Relaxed structures: P6/mmm NbB2(10-11) on Fm-3m TiC(100)

5 cells of NbB2(10-11) on 7 of TiC(100), with [1-210] along [011]; the film is strained by +3.3% and −4.1% in the plane and +0.4% along its normal. The learned potential PET-MAD placed the film on the substrate, for up to three pairs of terminations. DFT then relaxed up to 6 Å on each side of the interface, with the rest of the substrate held and the rest of the film rigid, and the same atoms of each slab alone.

The interface (60 B, 42 C, 30 Nb and 42 Ti atoms), relaxed in r2SCAN+rVV10:
174
Lattice="3.0589 0 0 0 21.4123 0 0 0 38.4" pbc="T T F"
C 3.058 0 7.274
C 3.058 3.059 7.274
C 3.058 6.118 7.274
C 3.058 9.177 7.274
C 3.058 12.236 7.274
C 3.058 15.294 7.274
C 3.058 18.353 7.274
Ti 1.528 1.53 7.375
Ti 1.528 4.589 7.375
Ti 1.528 7.648 7.375
Ti 1.528 10.707 7.375
Ti 1.528 13.766 7.375
Ti 1.528 16.825 7.375
Ti 1.528 19.884 7.375
C 1.528 1.529 9.447
C 1.528 4.588 9.447
C 1.528 7.647 9.447
C 1.528 10.706 9.447
C 1.528 13.764 9.447
C 1.528 16.823 9.447
C 1.528 19.882 9.447
Ti 3.058 0.002 9.464
Ti 3.058 3.061 9.464
Ti 3.058 6.12 9.464
Ti 3.058 9.178 9.464
Ti 3.058 12.237 9.464
Ti 3.058 15.296 9.464
Ti 3.058 18.355 9.464
C 3.059 -0.001 11.601
Ti 1.528 1.532 11.608
C 3.059 3.058 11.601
Ti 1.528 4.591 11.608
C 3.059 6.117 11.601
Ti 1.528 7.649 11.608
C 3.059 9.176 11.601
Ti 1.528 10.708 11.608
C 3.059 12.235 11.601
Ti 1.528 13.767 11.608
C 3.059 15.294 11.601
Ti 1.528 16.826 11.608
C 3.059 18.353 11.601
Ti 1.528 19.885 11.608
Ti 3.033 6.121 13.745
Ti 0.004 12.214 13.733
C 1.54 13.77 13.72
Ti 0.017 15.296 13.716
C 1.509 1.522 13.807
Ti 3.03 3.06 13.756
C 1.503 4.596 13.771
C 1.51 7.663 13.794
Ti 3.046 9.19 13.751
C 1.525 10.691 13.769
C 1.55 16.842 13.782
Ti 0.022 18.375 13.771
C 1.541 19.879 13.811
Ti 0 21.392 13.786
C 0.01 12.224 15.847
Ti 1.556 13.751 15.786
Ti 1.577 16.819 15.829
Ti 1.476 1.532 15.892
C 2.992 3.057 15.943
Ti 1.464 4.611 15.872
C 3.005 6.178 15.94
Ti 1.491 7.688 15.854
Ti 1.518 10.701 15.921
C 0.041 15.322 15.882
Ti 1.575 19.837 16.003
C 0.006 21.41 15.997
C 3.03 9.171 16.051
C 0.061 18.303 16.059
Ti 0.018 12.314 17.902
C 1.576 13.773 17.866
Ti 0.072 15.138 17.906
Ti 2.892 3.178 18.005
C 1.418 4.666 18.021
Ti 2.953 6.112 17.985
Ti 0.037 21.376 18.049
C 1.516 10.851 18.134
Ti 3.012 9.388 18.238
C 1.659 19.857 18.181
Ti 0.173 18.351 18.257
C 1.294 1.628 18.494
C 1.718 16.54 18.84
C 1.38 7.686 18.855
B 1.103 0.734 19.905
B 1.407 8.845 20.037
B 1.812 17.567 20.044
B 2.689 4.732 20.084
B 0.13 13.341 20.108
Nb 1.524 11.363 20.37
Nb 1.933 19.973 20.43
Nb 1.096 2.868 20.592
Nb 2.811 7.056 20.573
Nb 0.229 15.73 20.571
B 2.968 9.5 20.706
B 0.348 18.176 20.738
B 2.543 0.99 20.803
B 1.183 5.222 20.836
B 1.675 13.821 20.802
B 3.024 10.659 22.121
B 2.505 2.122 22.233
B 1.743 14.926 22.244
B 0.489 19.26 22.162
B 1.228 6.345 22.269
Nb 1.386 8.792 22.543
Nb 0.78 0.249 22.593
Nb 2.653 4.521 22.617
Nb 0.107 13.06 22.566
Nb 1.915 17.379 22.561
B 2.783 6.928 22.946
B 1.529 11.208 22.861
B 0.259 15.495 22.934
B 2.096 19.785 22.913
B 0.984 2.648 22.953
B 1.017 3.776 24.334
B 2.839 8.072 24.302
B 1.6 12.332 24.293
B 0.361 16.631 24.299
B 2.217 20.904 24.31
Nb 3.006 10.479 24.636
Nb 2.404 1.911 24.682
Nb 1.178 6.199 24.694
Nb 1.751 14.743 24.677
Nb 0.532 19.043 24.668
B 0.724 0.048 25.008
B 2.559 4.331 25.008
B 1.335 8.613 25.008
B 0.112 12.896 25.008
B 1.947 17.178 25.008
B 0.805 1.184 26.399
B 2.64 5.466 26.399
B 1.417 9.749 26.399
B 0.193 14.031 26.399
B 2.029 18.314 26.399
Nb 0.981 3.591 26.75
Nb 2.816 7.874 26.75
Nb 1.592 12.156 26.75
Nb 0.369 16.439 26.75
Nb 2.204 20.721 26.75
B 2.375 1.723 27.102
B 1.151 6.006 27.102
B 2.986 10.288 27.102
B 1.763 14.57 27.102
B 0.539 18.853 27.102
B 2.467 2.863 28.496
B 1.243 7.145 28.496
B 0.019 11.428 28.496
B 1.855 15.71 28.496
B 0.631 19.993 28.496
Nb 0.804 0.994 28.831
Nb 2.639 5.276 28.831
Nb 1.416 9.559 28.831
Nb 0.192 13.841 28.831
Nb 2.028 18.123 28.831
B 0.977 3.43 29.194
B 2.812 7.713 29.194
B 1.589 11.995 29.194
B 0.365 16.278 29.194
B 2.201 20.56 29.194
B 2.286 0.262 30.807
Nb 2.472 2.683 30.836
B 1.062 4.544 30.807
Nb 1.248 6.966 30.836
B 2.897 8.826 30.807
Nb 0.025 11.248 30.836
B 1.674 13.109 30.807
Nb 1.86 15.531 30.836
B 0.45 17.391 30.807
Nb 0.636 19.813 30.836
B 0.788 0.884 31.228
B 2.623 5.166 31.228
B 1.4 9.449 31.228
B 0.176 13.731 31.228
B 2.012 18.014 31.228

The strained slab of P6/mmm NbB2(10-11) alone (60 B and 30 Nb atoms), relaxed in r2SCAN+rVV10:
90
Lattice="3.0589 0 0 0 21.4123 0 0 0 25.6" pbc="T T F"
B 0.762 0.333 7.271
B 2.598 4.616 7.271
B 1.374 8.898 7.271
B 0.151 13.181 7.271
B 1.986 17.463 7.271
B 2.315 0.933 7.639
B 1.091 5.215 7.639
B 2.926 9.498 7.639
B 1.703 13.78 7.639
B 0.479 18.063 7.639
Nb 0.898 2.781 7.68
Nb 2.734 7.063 7.68
Nb 1.51 11.346 7.68
Nb 0.287 15.628 7.68
Nb 2.122 19.911 7.68
B 2.391 2.057 9.315
B 1.167 6.34 9.315
B 3.003 10.622 9.315
B 1.779 14.905 9.315
B 0.555 19.187 9.315
Nb 0.734 0.211 9.681
Nb 2.569 4.493 9.681
Nb 1.345 8.776 9.681
Nb 0.122 13.058 9.681
Nb 1.957 17.341 9.681
B 0.899 2.628 10.003
B 2.734 6.91 10.003
B 1.511 11.193 10.003
B 0.287 15.475 10.003
B 2.123 19.757 10.003
B 0.976 3.776 11.4
B 2.811 8.058 11.4
B 1.587 12.34 11.4
B 0.364 16.623 11.4
B 2.199 20.905 11.4
Nb 2.374 1.916 11.769
Nb 1.15 6.199 11.769
Nb 2.986 10.481 11.769
Nb 1.762 14.764 11.769
Nb 0.538 19.046 11.769
B 0.705 0.042 12.106
B 2.54 4.325 12.106
B 1.316 8.607 12.106
B 0.093 12.889 12.106
B 1.928 17.172 12.106
B 0.786 1.178 13.497
B 2.621 5.46 13.497
B 1.398 9.743 13.497
B 0.174 14.025 13.497
B 2.009 18.308 13.497
Nb 0.961 3.585 13.848
Nb 2.797 7.867 13.848
Nb 1.573 12.15 13.848
Nb 0.35 16.432 13.848
Nb 2.185 20.715 13.848
B 2.355 1.717 14.2
B 1.132 5.999 14.2
B 2.967 10.282 14.2
B 1.744 14.564 14.2
B 0.52 18.847 14.2
B 2.447 2.857 15.593
B 1.224 7.139 15.593
B 0 11.422 15.593
B 1.836 15.704 15.593
B 0.612 19.986 15.593
Nb 0.785 0.987 15.929
Nb 2.62 5.27 15.929
Nb 1.397 9.552 15.929
Nb 0.173 13.835 15.929
Nb 2.008 18.117 15.929
B 0.958 3.424 16.291
B 2.793 7.707 16.291
B 1.569 11.989 16.291
B 0.346 16.271 16.291
B 2.181 20.554 16.291
B 2.266 0.255 17.905
Nb 2.452 2.677 17.934
B 1.043 4.538 17.905
Nb 1.229 6.959 17.934
B 2.878 8.82 17.905
Nb 0.005 11.242 17.934
B 1.655 13.103 17.905
Nb 1.841 15.524 17.934
B 0.431 17.385 17.905
Nb 0.617 19.807 17.934
B 0.769 0.878 18.325
B 2.604 5.16 18.325
B 1.381 9.443 18.325
B 0.157 13.725 18.325
B 1.992 18.008 18.325
